Relaxed structures from a DFT study of interstitial H at the Si core of the Frank partial of vacancy type in SiC (P63mc)

They can include metastable forms and reference structures, such as a clean host or a free molecule. Learned potentials proposed many of the starting structures, and made any amorphous part.

The defect in the dipole's cell (C360HSi360, net moment 1 μB), relaxed in r2SCAN:
721
Lattice="15.9459 -19.0004 0.0069 16.0182 19.0004 0.1043 0 0 12.3107" pbc="T T T"
Si 21.266 -10.884 0.049
C 15.938 -9.073 0.036
Si 14.18 -8.367 0.029
Si 10.662 -5.573 0.022
C 21.254 -8.995 0.057
Si 19.475 -8.433 0.053
Si 24.8 -8.039 0.07
C 14.197 -6.489 0.053
C 19.483 -6.544 0.073
Si 15.983 -5.929 0.069
Si 21.238 -5.863 0.077
C 16.032 -4.059 0.102
C 21.256 -3.995 0.093
C 10.71 -3.709 0.07
Si 17.795 -3.436 0.105
Si 12.55 -3.337 0.103
Si 22.995 -3.31 0.071
C 17.872 -1.563 0.138
Si 21.36 -0.907 0.127
C 8.988 2.864 0.123
C 19.483 3.426 0.143
Si 21.239 3.998 0.143
Si 16.027 4.058 0.147
C 10.689 5.605 0.118
Si 7.119 5.747 0.071
C 16.009 5.931 0.122
C 21.274 5.854 0.108
Si 12.457 6.375 0.12
Si 17.769 6.573 0.114
C 7.129 7.654 0.07
C 12.469 8.254 0.1
C 17.769 8.464 0.094
Si 10.66 8.682 0.092
Si 15.992 9.079 0.094
C 10.664 10.564 0.073
C 12.691 -1.511 0.182
Si 10.98 -0.871 0.234
Si 16.131 -0.935 0.152
C 16.117 0.93 0.181
C 21.254 0.927 0.226
Si 14.383 1.55 0.202
Si 19.511 1.554 0.194
C 14.29 3.41 0.159
Si 10.732 3.746 0.155
C 11.042 0.918 0.292
Si 9.222 1.023 0.399
Si 6.356 0.23 1.229
C 8 -3.319 1.412
Si 4.46 -2.306 1.427
C 4.495 -0.357 1.355
Si 0.798 0.324 1.442
C 16.789 -16.752 1.483
C 18.621 -14.2 1.528
C 13.24 -14.036 1.515
Si 15.037 -13.486 1.524
C 9.733 -11.101 1.529
Si 13.288 -10.823 1.544
C 7.946 -8.389 1.509
Si 11.515 -8.149 1.545
C 6.167 -5.675 1.484
Si 7.972 -5.225 1.469
C 2.631 -2.902 1.456
C 25.371 0.422 1.51
C 6.35 2.285 1.485
Si 2.669 2.878 1.479
Si 20.409 -13.518 1.554
C 15.045 -11.569 1.55
C 20.404 -11.587 1.58
Si 18.61 -10.995 1.568
C 18.6 -9.095 1.585
C 13.267 -8.931 1.56
C 23.926 -8.746 1.608
Si 16.832 -8.456 1.581
Si 22.12 -8.304 1.601
C 16.846 -6.566 1.605
C 22.12 -6.436 1.613
C 11.521 -6.267 1.561
Si 18.612 -5.935 1.614
Si 13.34 -5.833 1.594
Si 23.867 -5.709 1.608
C 18.649 -4.061 1.638
C 13.399 -3.984 1.638
C 23.847 -3.888 1.608
Si 15.183 -3.418 1.646
Si 20.4 -3.4 1.638
Si 9.818 -3.012 1.612
Si 25.501 -2.976 1.605
C 29.118 -2.936 1.587
Si 24.241 -1.098 1.584
C 30.908 -0.307 1.563
Si 27.255 0.517 1.558
C 27.384 2.521 1.59
Si 29.201 3.029 1.596
Si 8.038 3.307 1.636
Si 23.881 3.794 1.607
C 8.03 5.218 1.622
C 23.937 5.642 1.608
Si 25.757 6.001 1.62
Si 9.777 6.098 1.649
Si 20.415 6.509 1.646
C 9.798 7.982 1.633
Si 7.983 8.375 1.611
C 15.124 8.423 1.637
C 20.418 8.391 1.627
Si 23.996 8.721 1.619
Si 13.33 8.942 1.635
Si 18.656 9.078 1.629
C 13.321 10.842 1.616
C 18.643 10.976 1.613
Si 11.512 11.3 1.61
Si 22.204 11.415 1.609
Si 16.86 11.633 1.611
C 11.499 13.215 1.6
C 16.844 13.555 1.594
Si 13.222 14.087 1.595
Si 18.641 14.173 1.586
Si 14.98 16.754 1.573
C 15.276 -1.554 1.69
C 20.497 -1.537 1.665
Si 13.549 -0.916 1.719
Si 18.733 -0.937 1.679
C 18.688 0.927 1.725
Si 16.952 1.562 1.717
C 11.677 3.321 1.705
C 16.892 3.439 1.688
C 22.098 3.356 1.67
Si 13.407 3.99 1.694
Si 18.637 4.058 1.682
C 13.371 5.842 1.663
C 18.64 5.933 1.655
Si 15.124 6.537 1.657
C 9.95 -1.181 1.802
C 13.564 0.926 1.75
Si 11.825 1.506 1.806
Si 22.214 1.501 1.782
C 8.764 -0.071 2.047
C 7.283 -0.561 2.615
Si 7.182 -2.511 2.906
Si 3.57 0.305 2.928
C 14.052 -16.691 3.026
Si 15.881 -16.097 3.029
Si 8.848 -7.851 3.048
C 8.834 -5.951 3.026
Si 5.315 -4.948 3.016
C 5.348 -3.004 2.976
C 1.725 -0.325 2.97
Si 24.513 1.258 2.952
C 3.59 2.237 3.009
Si 5.406 2.908 3.034
C 15.919 -14.171 3.058
Si 17.717 -13.555 3.071
Si 12.387 -13.297 3.058
C 17.72 -11.636 3.1
C 12.387 -11.383 3.08
Si 15.945 -10.968 3.094
Si 21.266 -10.884 3.127
Si 10.64 -10.57 3.07
C 15.938 -9.073 3.114
C 21.254 -8.996 3.134
C 10.602 -8.679 3.078
Si 14.18 -8.367 3.107
Si 19.475 -8.433 3.13
Si 24.8 -8.039 3.148
C 14.197 -6.489 3.131
C 24.802 -6.167 3.147
Si 15.983 -5.93 3.147
Si 10.662 -5.573 3.1
Si 26.525 -5.265 3.146
C 10.71 -3.709 3.147
Si 22.996 -3.315 3.148
C 26.5 -3.334 3.143
Si 28.174 -2.335 3.126
C 23.164 -1.419 3.136
C 28.109 -0.274 3.098
Si 29.985 0.354 3.108
C 24.711 3.091 3.125
Si 26.556 3.324 3.137
C 5.385 4.872 3.086
Si 7.119 5.747 3.149
C 7.129 7.655 3.147
Si 19.54 11.586 3.148
C 14.151 13.493 3.136
C 19.531 13.506 3.129
Si 15.932 14.187 3.131
C 15.909 16.116 3.113
Si 17.733 16.75 3.098
C 19.483 -6.545 3.15
Si 21.238 -5.863 3.154
C 16.032 -4.059 3.179
C 21.256 -3.996 3.17
Si 17.796 -3.437 3.183
Si 12.549 -3.337 3.18
C 17.874 -1.564 3.214
Si 16.133 -0.936 3.228
Si 21.365 -0.907 3.21
C 8.988 2.864 3.2
C 14.291 3.41 3.236
C 19.494 3.421 3.219
Si 10.731 3.746 3.232
Si 21.253 3.981 3.21
Si 16.029 4.057 3.224
C 26.608 5.248 3.153
C 10.688 5.605 3.196
C 21.278 5.846 3.183
C 16.009 5.931 3.199
Si 23.077 6.326 3.154
Si 12.457 6.376 3.197
Si 17.769 6.572 3.191
C 23.078 8.202 3.156
C 12.469 8.254 3.178
C 17.769 8.464 3.171
Si 10.66 8.682 3.169
Si 21.323 8.956 3.162
Si 15.992 9.079 3.172
C 10.664 10.564 3.151
C 21.306 10.846 3.15
C 15.976 10.982 3.154
Si 14.176 11.552 3.151
C 12.69 -1.512 3.259
Si 10.979 -0.871 3.311
C 16.121 0.929 3.256
C 21.289 0.921 3.304
Si 14.385 1.55 3.277
Si 19.548 1.55 3.262
C 11.04 0.918 3.369
Si 9.221 1.023 3.477
Si 6.356 0.23 4.307
C 4.495 -0.357 4.433
Si 7.972 -5.225 4.547
C 8 -3.319 4.49
C 2.631 -2.902 4.534
Si 4.46 -2.306 4.505
Si 0.799 0.323 4.522
C 25.298 0.45 4.519
C 16.789 -16.753 4.562
C 18.621 -14.2 4.606
C 13.238 -14.037 4.593
Si 15.036 -13.487 4.602
Si 20.409 -13.518 4.632
C 15.045 -11.569 4.628
C 9.733 -11.1 4.606
Si 18.61 -10.995 4.646
Si 13.288 -10.823 4.623
C 13.267 -8.931 4.639
C 7.946 -8.388 4.587
Si 11.515 -8.148 4.624
C 11.521 -6.266 4.64
C 6.167 -5.675 4.562
C 30.91 -0.307 4.645
Si 27.213 0.526 4.611
C 6.35 2.285 4.563
Si 2.669 2.878 4.557
C 20.403 -11.588 4.657
C 18.6 -9.095 4.663
C 23.926 -8.746 4.685
Si 16.832 -8.456 4.659
Si 22.12 -8.305 4.678
C 16.846 -6.567 4.683
C 22.12 -6.436 4.691
Si 18.612 -5.936 4.692
Si 13.34 -5.833 4.672
Si 23.868 -5.71 4.687
C 18.649 -4.063 4.716
C 13.398 -3.984 4.715
C 23.847 -3.89 4.687
Si 15.182 -3.419 4.723
Si 20.399 -3.402 4.715
Si 9.818 -3.012 4.69
Si 25.501 -2.975 4.684
C 29.118 -2.937 4.667
C 20.494 -1.541 4.744
Si 24.236 -1.099 4.652
C 27.377 2.52 4.667
Si 29.196 3.027 4.673
Si 8.038 3.307 4.713
Si 23.883 3.796 4.676
C 8.03 5.218 4.7
C 23.936 5.644 4.684
C 13.37 5.842 4.74
C 18.64 5.932 4.731
Si 25.758 6.002 4.695
Si 9.777 6.098 4.727
Si 15.123 6.538 4.733
Si 20.416 6.506 4.719
C 9.798 7.982 4.71
Si 7.983 8.375 4.689
C 15.123 8.424 4.714
C 20.419 8.39 4.703
Si 23.996 8.722 4.696
Si 13.329 8.942 4.713
Si 18.656 9.078 4.706
C 13.321 10.842 4.693
C 18.644 10.976 4.69
Si 11.512 11.299 4.688
Si 22.204 11.415 4.687
Si 16.86 11.633 4.689
C 11.499 13.215 4.679
C 16.844 13.555 4.672
Si 13.222 14.087 4.674
Si 18.641 14.173 4.664
Si 14.98 16.754 4.652
C 15.275 -1.555 4.765
Si 13.548 -0.916 4.795
Si 18.733 -0.936 4.754
C 13.561 0.925 4.824
C 18.696 0.929 4.793
Si 16.957 1.562 4.789
C 11.676 3.321 4.782
C 16.894 3.439 4.763
C 22.097 3.356 4.754
Si 13.406 3.99 4.77
Si 18.64 4.055 4.754
C 9.95 -1.181 4.88
Si 11.824 1.506 4.881
Si 22.181 1.505 4.896
C 8.764 -0.07 5.125
C 7.283 -0.561 5.693
Si 7.182 -2.511 5.984
C 1.725 -0.325 6.049
Si 3.57 0.305 6.007
Si 24.488 1.266 5.987
C 14.047 -16.692 6.103
Si 15.879 -16.098 6.106
C 15.917 -14.172 6.136
Si 17.716 -13.556 6.149
Si 12.385 -13.299 6.135
Si 10.639 -10.571 6.148
Si 8.848 -7.851 6.126
C 8.834 -5.951 6.104
Si 5.315 -4.948 6.093
C 5.348 -3.004 6.054
C 3.59 2.237 6.087
Si 5.406 2.908 6.111
C 17.72 -11.636 6.178
C 12.386 -11.385 6.157
Si 15.945 -10.969 6.172
Si 21.266 -10.884 6.205
C 15.937 -9.074 6.192
C 21.254 -8.996 6.212
C 10.602 -8.679 6.157
Si 14.18 -8.367 6.185
Si 19.475 -8.434 6.208
Si 24.8 -8.039 6.226
C 14.197 -6.489 6.209
C 19.483 -6.546 6.228
C 24.802 -6.168 6.226
Si 15.983 -5.93 6.225
Si 21.237 -5.865 6.231
Si 10.662 -5.573 6.178
Si 26.524 -5.266 6.224
C 21.255 -3.998 6.248
C 10.71 -3.709 6.225
Si 22.993 -3.315 6.225
C 26.497 -3.336 6.221
Si 28.166 -2.334 6.202
C 23.156 -1.418 6.21
C 28.078 -0.272 6.164
Si 29.972 0.354 6.181
C 24.701 3.09 6.201
Si 26.548 3.321 6.213
C 5.385 4.872 6.164
C 26.604 5.245 6.23
Si 7.119 5.747 6.226
Si 23.076 6.326 6.23
C 7.129 7.654 6.225
C 23.078 8.201 6.234
C 17.768 8.465 6.248
Si 10.66 8.682 6.247
Si 21.323 8.956 6.238
Si 15.992 9.079 6.249
C 10.664 10.564 6.228
C 21.306 10.846 6.227
C 15.976 10.982 6.231
Si 14.176 11.552 6.229
Si 19.54 11.586 6.226
C 14.151 13.493 6.214
C 19.531 13.506 6.206
Si 15.932 14.187 6.209
C 15.909 16.116 6.192
Si 17.732 16.75 6.176
C 16.031 -4.06 6.257
Si 17.794 -3.438 6.258
Si 12.549 -3.337 6.258
C 17.87 -1.566 6.288
C 12.691 -1.512 6.337
Si 16.129 -0.936 6.303
Si 21.357 -0.911 6.29
C 16.112 0.929 6.323
Si 14.38 1.55 6.35
Si 19.53 1.552 6.34
C 8.988 2.864 6.278
C 14.289 3.41 6.312
C 19.488 3.423 6.296
Si 10.732 3.746 6.31
Si 21.247 3.987 6.286
Si 16.026 4.058 6.297
C 10.688 5.605 6.274
C 21.276 5.85 6.259
C 16.008 5.931 6.274
Si 12.457 6.375 6.275
Si 17.768 6.573 6.265
C 12.469 8.254 6.255
Si 10.98 -0.871 6.389
C 11.041 0.918 6.446
C 21.265 0.918 6.4
Si 9.221 1.023 6.554
Si 6.357 0.23 7.385
C 4.496 -0.358 7.511
C 16.787 -16.753 7.639
C 6.167 -5.675 7.64
Si 7.972 -5.225 7.625
C 8 -3.319 7.568
C 2.632 -2.903 7.612
Si 4.46 -2.306 7.583
Si 0.795 0.323 7.598
C 25.268 0.456 7.584
C 6.351 2.285 7.641
Si 2.668 2.878 7.635
C 18.62 -14.2 7.684
C 13.235 -14.039 7.67
Si 15.034 -13.489 7.68
Si 20.409 -13.518 7.71
C 15.044 -11.57 7.706
C 20.403 -11.588 7.735
C 9.732 -11.102 7.683
Si 18.61 -10.996 7.723
Si 13.287 -10.824 7.701
C 18.6 -9.096 7.741
C 13.267 -8.932 7.717
Si 16.831 -8.457 7.737
C 7.946 -8.39 7.665
Si 11.515 -8.149 7.702
C 11.521 -6.267 7.718
Si 13.34 -5.833 7.75
C 29.115 -2.935 7.743
Si 24.226 -1.101 7.725
C 30.9 -0.307 7.719
Si 27.193 0.526 7.683
C 27.369 2.517 7.744
C 16.844 13.555 7.75
Si 18.641 14.173 7.742
Si 14.977 16.754 7.729
C 23.926 -8.747 7.763
Si 22.12 -8.305 7.756
C 16.845 -6.567 7.761
C 22.119 -6.436 7.769
Si 18.611 -5.936 7.769
Si 23.867 -5.709 7.765
C 18.646 -4.063 7.793
C 13.399 -3.984 7.793
C 23.844 -3.888 7.766
Si 15.183 -3.418 7.801
Si 20.395 -3.405 7.791
Si 9.819 -3.012 7.767
Si 25.498 -2.974 7.762
C 15.276 -1.553 7.843
C 20.484 -1.545 7.819
Si 18.722 -0.938 7.828
Si 29.191 3.025 7.751
Si 8.038 3.307 7.791
C 16.885 3.441 7.838
C 22.085 3.363 7.831
Si 23.875 3.792 7.753
Si 13.407 3.99 7.848
Si 18.629 4.061 7.826
C 8.03 5.218 7.778
C 23.933 5.64 7.762
C 13.371 5.842 7.817
C 18.637 5.936 7.807
Si 25.755 5.999 7.772
Si 9.777 6.097 7.805
Si 15.124 6.537 7.811
Si 20.412 6.513 7.793
C 9.798 7.981 7.788
Si 7.983 8.375 7.766
C 15.124 8.423 7.792
C 20.417 8.393 7.78
Si 23.995 8.72 7.775
Si 13.33 8.942 7.79
Si 18.655 9.078 7.783
C 13.321 10.841 7.771
C 18.643 10.976 7.768
Si 11.512 11.299 7.766
Si 22.204 11.414 7.765
Si 16.86 11.633 7.767
C 11.499 13.214 7.756
Si 13.22 14.087 7.751
Si 13.549 -0.915 7.873
C 13.564 0.927 7.902
C 18.657 0.926 7.854
Si 16.933 1.563 7.858
C 11.677 3.321 7.86
C 9.951 -1.18 7.958
Si 11.825 1.506 7.96
Si 22.149 1.514 7.977
C 8.765 -0.07 8.203
C 7.284 -0.561 8.77
C 5.348 -3.004 9.132
Si 7.182 -2.511 9.062
C 1.724 -0.325 9.124
Si 3.57 0.305 9.083
Si 24.477 1.261 9.072
C 14.046 -16.693 9.18
Si 15.878 -16.098 9.184
C 15.916 -14.173 9.214
Si 17.716 -13.556 9.226
Si 12.382 -13.301 9.213
C 12.384 -11.387 9.235
Si 15.944 -10.969 9.25
Si 10.637 -10.574 9.226
C 10.601 -8.681 9.235
Si 8.848 -7.852 9.204
C 8.834 -5.952 9.181
Si 5.315 -4.948 9.171
C 28.064 -0.273 9.241
C 3.59 2.237 9.164
Si 5.406 2.908 9.189
C 5.385 4.871 9.241
C 17.719 -11.636 9.255
Si 21.266 -10.884 9.282
C 15.937 -9.074 9.269
C 21.254 -8.996 9.29
Si 14.18 -8.367 9.262
Si 19.475 -8.433 9.286
Si 24.8 -8.04 9.304
C 14.197 -6.489 9.287
C 19.482 -6.545 9.306
C 24.801 -6.168 9.303
Si 15.983 -5.93 9.302
Si 21.237 -5.864 9.309
Si 10.662 -5.573 9.256
Si 26.524 -5.268 9.301
C 16.031 -4.059 9.335
C 21.253 -3.996 9.326
C 10.71 -3.709 9.303
Si 17.794 -3.437 9.338
Si 12.55 -3.337 9.336
Si 22.99 -3.31 9.303
C 26.496 -3.338 9.297
Si 28.163 -2.335 9.279
C 23.151 -1.405 9.291
Si 29.967 0.354 9.257
C 24.693 3.081 9.279
Si 26.543 3.317 9.291
C 26.6 5.241 9.308
Si 7.119 5.747 9.304
C 21.269 5.859 9.335
Si 23.074 6.321 9.309
Si 17.768 6.573 9.345
C 7.129 7.654 9.303
C 23.078 8.198 9.313
C 12.469 8.254 9.333
C 17.769 8.465 9.326
Si 10.661 8.682 9.325
Si 21.322 8.954 9.317
Si 15.992 9.079 9.327
C 10.664 10.564 9.306
C 21.306 10.845 9.306
C 15.976 10.981 9.309
Si 14.176 11.552 9.306
Si 19.54 11.586 9.303
C 14.15 13.493 9.291
C 19.531 13.506 9.284
Si 15.932 14.187 9.286
C 15.908 16.116 9.268
Si 17.732 16.75 9.253
C 17.87 -1.563 9.369
C 12.692 -1.511 9.415
Si 16.129 -0.934 9.383
Si 21.34 -0.914 9.361
C 16.114 0.931 9.408
C 21.173 0.916 9.426
Si 14.381 1.551 9.432
Si 19.466 1.556 9.391
C 8.988 2.864 9.356
C 14.289 3.41 9.391
C 19.473 3.428 9.369
Si 10.732 3.746 9.388
Si 21.228 4.007 9.351
Si 16.026 4.058 9.377
C 10.689 5.605 9.351
C 16.008 5.931 9.353
Si 12.457 6.375 9.353
Si 10.981 -0.87 9.467
C 11.042 0.918 9.525
Si 9.222 1.023 9.632
Si 6.357 0.23 10.462
C 8 -3.319 10.645
C 4.495 -0.358 10.588
C 16.788 -16.753 10.716
C 13.236 -14.039 10.748
C 7.946 -8.39 10.743
C 6.167 -5.676 10.717
Si 7.972 -5.225 10.702
C 2.631 -2.902 10.689
Si 4.46 -2.306 10.66
Si 0.796 0.323 10.674
C 25.274 0.465 10.702
C 6.351 2.285 10.718
Si 2.668 2.878 10.712
C 18.621 -14.2 10.761
Si 15.035 -13.488 10.757
Si 20.409 -13.518 10.787
C 15.044 -11.57 10.783
C 20.403 -11.588 10.813
C 9.728 -11.107 10.761
Si 18.61 -10.995 10.801
Si 13.287 -10.824 10.778
C 18.6 -9.095 10.818
C 13.267 -8.932 10.794
C 23.926 -8.746 10.841
Si 16.832 -8.456 10.814
Si 22.12 -8.305 10.834
Si 11.515 -8.149 10.779
C 16.846 -6.567 10.838
C 22.119 -6.436 10.846
C 11.521 -6.267 10.795
Si 18.611 -5.936 10.847
Si 13.34 -5.833 10.827
Si 23.866 -5.709 10.842
C 23.844 -3.888 10.842
Si 9.818 -3.012 10.845
Si 25.5 -2.979 10.837
C 29.116 -2.935 10.819
Si 24.235 -1.106 10.809
C 30.902 -0.307 10.794
Si 27.2 0.528 10.772
C 27.373 2.519 10.822
Si 29.195 3.025 10.828
Si 23.867 3.767 10.83
C 23.927 5.622 10.844
Si 25.749 5.992 10.85
Si 7.983 8.375 10.844
C 13.321 10.841 10.849
C 18.643 10.976 10.846
Si 11.512 11.299 10.843
Si 22.204 11.414 10.842
Si 16.86 11.633 10.844
C 11.499 13.214 10.833
C 16.844 13.555 10.827
Si 13.221 14.087 10.828
Si 18.641 14.173 10.819
Si 14.978 16.754 10.805
C 18.647 -4.062 10.872
C 13.399 -3.983 10.871
Si 15.183 -3.418 10.879
Si 20.397 -3.403 10.871
C 15.277 -1.553 10.922
C 20.487 -1.541 10.901
Si 18.725 -0.934 10.912
Si 16.939 1.564 10.949
Si 8.038 3.307 10.869
C 11.677 3.321 10.938
C 16.887 3.44 10.92
C 22.061 3.377 10.897
Si 13.407 3.99 10.927
Si 18.631 4.06 10.911
C 8.03 5.218 10.855
C 13.371 5.842 10.896
C 18.638 5.934 10.887
Si 9.777 6.097 10.882
Si 15.124 6.537 10.89
Si 20.412 6.511 10.877
C 9.798 7.982 10.866
C 15.124 8.423 10.87
C 20.417 8.392 10.86
Si 23.995 8.72 10.852
Si 13.33 8.942 10.868
Si 18.655 9.078 10.862
C 9.951 -1.18 11.036
Si 13.549 -0.915 10.952
C 13.564 0.926 10.983
C 18.672 0.932 10.952
H 23.314 1.084 10.958
Si 11.825 1.506 11.038
Si 21.918 1.564 10.961
C 8.765 -0.07 11.281
C 7.284 -0.561 11.848
Si 7.182 -2.511 12.139
Si 5.315 -4.948 12.249
C 5.348 -3.004 12.209
C 1.724 -0.325 12.202
Si 3.57 0.305 12.161
C 3.59 2.237 12.242
C 14.05 -16.692 12.257
Si 15.88 -16.097 12.261
C 15.918 -14.172 12.291
Si 17.716 -13.555 12.304
Si 12.385 -13.3 12.291
C 17.72 -11.636 12.333
C 12.384 -11.387 12.312
Si 15.945 -10.969 12.327
Si 10.637 -10.573 12.302
C 10.601 -8.681 12.311
Si 8.848 -7.851 12.281
C 8.834 -5.952 12.259
C 28.088 -0.273 12.321
Si 29.977 0.354 12.334
Si 24.65 1.236 12.316
Si 5.406 2.908 12.266
C 5.385 4.872 12.319
C 15.908 16.116 12.345
Si 17.732 16.75 12.33
C 24.802 -6.167 12.38
Si 26.524 -5.266 12.379
C 26.498 -3.335 12.374
Si 28.169 -2.334 12.357
C 23.165 -1.405 12.369
C 24.693 3.069 12.36
Si 26.557 3.322 12.368
C 26.6 5.241 12.388
Si 23.076 6.323 12.388
C 23.078 8.199 12.389
Si 21.323 8.955 12.395
C 21.306 10.845 12.384
C 15.976 10.982 12.387
Si 14.176 11.552 12.384
Si 19.54 11.586 12.381
C 14.151 13.493 12.369
C 19.531 13.506 12.362
Si 15.932 14.187 12.363
